Relaxed surfaces of ZrHf3N2 (Pm)

Miller indices refer to the conventional cell with roughly a = 5.2 Å, b = 3.2 Å, c = 5.5 Å, beta = 90.2°. A slab's termination, or an adsorbate's site, needn't be the most stable one. Unless it was free, the lattice is the bulk crystal's, which may come from another functional.

A (102) slab (12 Hf, 8 N and 4 Zr atoms), relaxed in r2SCAN with the first 10 atoms held:
24
Lattice="3.2463 0 0 0 11.7642 0 0 0 23.8232" pbc="T T F"
Hf 0 7.594 10.047
N 0 0.004 10.275
Zr 0 4.172 10.473
Hf 1.623 10.256 10.579
N 1.623 8.181 11.447
Hf 1.623 6.129 12.376
Hf 0 0.45 12.485
N 0 4.624 12.713
Zr 0 8.792 12.911
Hf 1.623 3.112 13.017
Hf 0 3.005 7.707
N 0 7.288 7.717
Hf 1.623 8.719 7.668
Hf 1.623 5.709 8.119
Zr 0 11.464 8.062
N 1.623 3.585 8.974
Hf 1.623 1.521 9.958
N 1.623 1.027 13.917
Hf 1.623 10.732 14.814
Hf 0 4.856 15.005
Zr 0 1.63 15.266
N 0 9.172 15.307
Hf 1.623 7.774 15.355
N 1.623 5.795 15.779

A (102) slab (12 Hf, 8 N and 4 Zr atoms), relaxed in r2SCAN with the first 16 atoms held:
24
Lattice="3.2463 0 0 0 11.7642 0 0 0 23.8232" pbc="T T F"
Hf 1.623 8.719 6.418
Hf 0 3.005 6.457
N 0 7.288 6.467
Zr 0 11.464 6.812
Hf 1.623 5.709 6.869
N 1.623 3.585 7.724
Hf 1.623 1.521 8.708
Hf 0 7.594 8.797
N 0 0.004 9.025
Zr 0 4.172 9.223
Hf 1.623 10.256 9.329
N 1.623 8.181 10.197
Hf 1.623 6.129 11.126
Hf 0 0.45 11.235
N 0 4.624 11.463
Zr 0 8.792 11.661
Hf 1.623 3.043 11.687
N 1.623 1.004 12.669
Hf 1.623 10.717 13.568
Hf 0 4.798 13.717
Zr 0 1.623 14
Hf 1.623 7.754 14.087
N 0 9.151 14.058
N 1.623 5.761 14.451

A (102) slab with H added as an adsorbate (1 H, 24 Hf, 16 N and 8 Zr atoms), relaxed in r2SCAN with the first 26 atoms held:
49
Lattice="6.4926 0 0 0 11.7642 0 0 0 23.8232" pbc="T T F"
N 1.623 5.795 6.794
N 4.869 5.795 6.794
Hf 1.623 7.774 7.218
Hf 4.869 7.774 7.218
Zr 0 1.63 7.307
Zr 3.246 1.63 7.307
N 0 9.172 7.266
N 3.246 9.172 7.266
Hf 0 4.856 7.569
Hf 3.246 4.856 7.569
Hf 1.623 10.732 7.759
Hf 4.869 10.732 7.759
N 1.623 1.027 8.656
N 4.869 1.027 8.656
Hf 1.623 3.112 9.556
Hf 4.869 3.112 9.556
Zr 0 8.792 9.662
Zr 3.246 8.792 9.662
N 0 4.624 9.86
N 3.246 4.624 9.86
Hf 0 0.45 10.089
Hf 3.246 0.45 10.089
Hf 1.623 6.129 10.197
Hf 4.869 6.129 10.197
N 1.623 8.181 11.126
N 4.869 8.181 11.126
Zr 0 4.248 12.12
Zr 3.246 4.253 12.12
Hf 1.623 10.24 12.051
Hf 4.87 10.24 12.051
N 0 0.019 12.285
N 3.246 0.01 12.279
Hf 0 7.556 12.523
Hf 3.246 7.558 12.52
Hf 1.62 1.553 12.595
Hf 4.872 1.553 12.595
N 1.625 3.616 13.605
N 4.867 3.616 13.604
Hf 1.623 5.725 14.488
Hf 4.869 5.725 14.487
Zr 0 11.48 14.503
Zr 3.247 11.506 14.496
Hf 0 2.997 14.858
Hf 3.246 3.014 14.867
N 0 7.274 14.867
N 3.246 7.313 14.859
Hf 1.617 8.735 14.918
Hf 4.876 8.735 14.918
H 0 9.797 15.746

A (102) slab with H added as an adsorbate (1 H, 24 Hf, 16 N and 8 Zr atoms), relaxed in r2SCAN with the first 26 atoms held:
49
Lattice="6.4926 0 0 0 11.7642 0 0 0 23.8232" pbc="T T F"
N 1.623 5.795 6.794
N 4.869 5.795 6.794
Hf 1.623 7.774 7.218
Hf 4.869 7.774 7.218
Zr 0 1.63 7.307
Zr 3.246 1.63 7.307
N 0 9.172 7.266
N 3.246 9.172 7.266
Hf 0 4.856 7.569
Hf 3.246 4.856 7.569
Hf 1.623 10.732 7.759
Hf 4.869 10.732 7.759
N 1.623 1.027 8.656
N 4.869 1.027 8.656
Hf 1.623 3.112 9.556
Hf 4.869 3.112 9.556
Zr 0 8.792 9.662
Zr 3.246 8.792 9.662
N 0 4.624 9.86
N 3.246 4.624 9.86
Hf 0 0.45 10.089
Hf 3.246 0.45 10.089
Hf 1.623 6.129 10.197
Hf 4.869 6.129 10.197
N 1.623 8.181 11.126
N 4.869 8.181 11.126
Zr -0.001 4.253 12.122
Zr 3.247 4.253 12.122
Hf 4.869 10.25 12.05
Hf 1.623 10.258 12.053
N 0.014 0.013 12.298
N 3.233 0.013 12.298
Hf 0.001 7.55 12.517
Hf 3.245 7.55 12.517
Hf 4.869 1.539 12.579
Hf 1.623 1.556 12.596
N 1.623 3.613 13.609
N 4.869 3.605 13.6
Hf 1.623 5.721 14.494
Hf 4.869 5.728 14.498
Zr 3.302 11.477 14.534
Zr 6.437 11.477 14.534
Hf 3.256 2.996 14.86
Hf 6.483 2.996 14.86
N 3.253 7.311 14.874
N 6.486 7.311 14.874
Hf 1.623 8.73 14.885
Hf 4.869 8.757 14.907
H 4.869 10.656 15.734
